Relaxed structures: AlP/In0.4375Al0.4375Ga0.125P on GaAs(001)

Each layer is strained to the substrate's lattice, and an alloy is one quasirandom cell.

A superlattice of the two layers (Al35Ga2In11P48), relaxed in r2SCAN:
96
Lattice="7.9917 0 0 0 7.9917 0 0 0 32.6658" pbc="T T T"
Al 0.015 4.011 0.643
Al 0.015 7.975 0.643
Al 3.981 4.01 0.682
Al 3.981 7.974 0.657
P 5.997 7.972 1.949
P 1.988 3.998 1.992
P 6.003 4.013 1.958
P 1.994 7.987 1.982
Al 1.994 1.995 3.291
Al 5.997 1.996 3.257
Al 1.994 5.994 3.298
Al 5.997 5.994 3.289
P 4.004 1.997 4.588
P 7.983 1.996 4.593
P 3.998 5.993 4.602
P 7.989 5.994 4.607
Al 3.998 0.002 5.91
Al 7.989 0.002 5.911
Al 3.998 3.992 5.911
Al 7.989 3.992 5.912
P 1.996 0.001 7.221
P 5.995 0 7.225
P 1.997 3.994 7.224
P 5.994 3.995 7.228
Al 1.994 1.995 8.537
Al 5.997 1.995 8.537
Al 1.995 5.995 8.538
Al 5.996 5.995 8.538
P 3.996 1.99 9.84
P 3.997 6 9.845
P 7.991 1.997 9.857
P 7.99 5.994 9.861
Al 3.998 3.992 11.138
Al 3.998 0.003 11.168
Al 7.989 0.003 11.177
Al 7.989 3.993 11.175
P 2.001 0.003 12.483
P 5.99 0.008 12.497
P 2.019 3.993 12.458
P 5.972 3.988 12.473
Al 2.017 2.008 13.787
Al 5.972 2.008 13.818
Al 2.017 5.984 13.775
Al 5.973 5.984 13.784
P 0.003 5.907 15.032
P 0.016 2.084 15.067
P 3.991 6.006 15.128
P 3.975 1.986 15.163
Al 0.018 4.012 16.437
Al 3.98 4.012 16.447
In 0.02 7.976 16.493
Al 3.977 7.975 16.503
P 5.997 3.999 17.697
P 1.997 4.09 17.78
P 5.895 0.003 17.869
P 2.097 7.9 17.951
In 2.014 2.057 19.31
In 5.981 2.062 19.317
Al 2.013 5.936 19.28
In 5.98 5.936 19.317
P 0.117 5.894 20.708
P 3.875 5.874 20.73
P 0.004 2.099 20.833
P 3.996 2.102 20.858
Ga 0.043 4.032 22.187
Al 3.968 4.026 22.19
In 3.958 7.949 22.196
In 0.039 7.958 22.193
P 5.989 4.114 23.458
P 2.016 4.005 23.573
P 5.995 7.888 23.667
P 1.997 0.005 23.778
Ga 2.01 2.058 24.986
In 5.973 2.063 24.977
Al 2.011 5.948 24.978
Al 5.98 5.94 24.967
P 0 5.865 26.242
P 3.994 5.965 26.324
P 3.882 2.018 26.441
P 0.106 2.115 26.362
Al 0.037 4.031 27.724
Al 3.961 4.028 27.722
In 0.037 7.95 27.683
Al 3.957 7.954 27.684
P 5.994 3.997 28.959
P 5.891 7.991 29.021
P 2.001 4.117 29.091
P 2.102 7.873 29.152
In 2.017 2.013 30.526
In 5.974 2.014 30.526
In 5.974 5.977 30.532
Al 2.017 5.98 30.567
P -0.001 1.996 32.046
P 0.09 5.994 31.966
P 3.904 5.977 32.008
P 3.995 2.009 32.088
